Relaxed surfaces of NaIrS2 (R-3m)

Miller indices refer to the conventional cell with roughly a = 3.6 Å, c = 18.6 Å. A slab's termination, or an adsorbate's site, needn't be the most stable one. Unless it was free, the lattice is the bulk crystal's, which may come from another functional.

A (0001) slab (6 Ir, 6 Na and 12 S atoms), relaxed in r2SCAN+rVV10:
24
Lattice="3.6351 0 0 0 6.2962 0 0 0 33.1572" pbc="T T F"
Na 0 0.005 7.77
S 0 2.121 9.289
S 1.818 5.23 9.315
Ir 1.818 1.056 10.456
Ir 0 4.195 10.459
S 0 0.004 11.631
S 1.818 3.148 11.617
Na 0 2.096 13.523
Na 1.818 5.252 13.519
S 1.818 1.05 15.418
S 0 4.197 15.416
Ir 0 0 16.579
Ir 1.818 3.148 16.579
S 0 2.099 17.741
S 1.818 5.246 17.739
Na 1.818 1.044 19.638
Na 0 4.201 19.634
S 1.818 3.148 21.54
S 0 6.293 21.526
Ir 0 2.101 22.699
Ir 1.818 5.24 22.701
S 1.818 1.066 23.842
S 0 4.175 23.868
Na 0 6.291 25.388

A (0001) slab (3 Ir, 3 Na and 6 S atoms), relaxed in r2SCAN+rVV10 with the first 4 atoms held:
12
Lattice="3.6351 0 0 -1.8175 3.1481 0 0 0 31.2627" pbc="T T F"
Na 0 2.099 13.522
S 1.818 1.049 15.417
Ir 0 0 16.579
S 0 2.099 17.74
Na 0 0 7.393
S 0 2.099 9.247
Ir 1.818 1.049 10.403
S 0 0 11.577
Na 1.818 1.049 19.69
S 0 0 21.531
Ir 0 2.099 22.738
S 1.818 1.049 23.845

A (10-14) slab (6 Ir, 6 Na and 12 S atoms), relaxed in r2SCAN+rVV10:
24
Lattice="3.6351 0 0 0 7.4148 0 0 0 28.2104" pbc="T T F"
S 0 4.217 7.421
Na 1.818 2.053 7.504
Ir 1.818 5.687 7.744
S 0 7.266 7.833
S 1.818 6.001 9.994
Ir 0 0.074 10.245
Na 0 3.79 10.153
S 1.818 1.649 10.425
S 0 0.361 12.632
Ir 1.818 1.912 12.814
Na 1.818 5.618 12.812
S 0 3.466 13.004
S 1.818 2.167 15.206
Na 0 0.015 15.398
Ir 0 3.721 15.396
S 1.818 5.272 15.579
S 0 3.984 17.785
Ir 1.818 5.558 17.965
Na 1.818 1.842 18.058
S 0 7.047 18.216
S 1.818 5.782 20.378
Ir 0 7.36 20.466
Na 0 3.58 20.707
S 1.818 1.416 20.789

A (10-17) slab (14 Ir, 14 Na and 28 S atoms), relaxed in r2SCAN+rVV10:
56
Lattice="7.2702 0 0 -1.8175 9.556 0 0 0 28.9154" pbc="T T F"
Na 5.452 9.167 7.487
S 0.017 7.43 8.22
S 3.617 7.43 8.224
Ir 1.817 5.906 8.578
Ir 5.452 5.913 8.581
S 0.001 4.389 8.655
S 3.633 4.403 8.657
Na 1.851 2.459 9.454
Na 5.42 2.461 9.454
S -0.001 0.381 10.191
S 3.636 0.378 10.209
Ir 0.004 8.358 10.46
Ir 3.631 8.357 10.462
S 1.816 6.865 10.641
S 5.454 6.861 10.641
Na -0.002 4.797 11.4
Na 3.636 4.811 11.404
S 1.822 2.812 12.23
S 5.448 2.811 12.229
Ir 0 1.272 12.445
Ir 3.635 1.257 12.449
S -0.003 9.278 12.68
S 3.638 9.278 12.681
Na 1.819 7.263 13.467
Na 5.45 7.258 13.466
S 0.001 5.243 14.239
S 3.634 5.238 14.221
Ir 1.817 3.691 14.458
Ir 5.454 3.692 14.457
S -0.001 2.14 14.676
S 3.636 2.145 14.694
Na 1.82 0.125 15.45
Na 5.451 0.12 15.448
S 1.814 7.661 16.234
S 5.456 7.661 16.235
Ir 0 6.111 16.471
Ir 3.635 6.126 16.466
S 1.823 4.572 16.686
S 5.448 4.571 16.686
Na 0.002 2.586 17.515
Na 3.634 2.572 17.512
S 1.816 0.522 18.274
S 5.455 0.518 18.274
Ir 1.822 8.582 18.453
Ir 5.449 8.581 18.456
S 0.001 7.002 18.724
S 3.634 7.005 18.706
Na 1.85 4.922 19.461
Na 5.42 4.924 19.461
Ir 1.818 1.47 20.334
Ir 5.453 1.477 20.337
S -0.001 2.994 20.261
S 3.637 2.98 20.258
S 1.835 9.509 20.692
S 5.436 9.509 20.695
Na 0 7.772 21.429
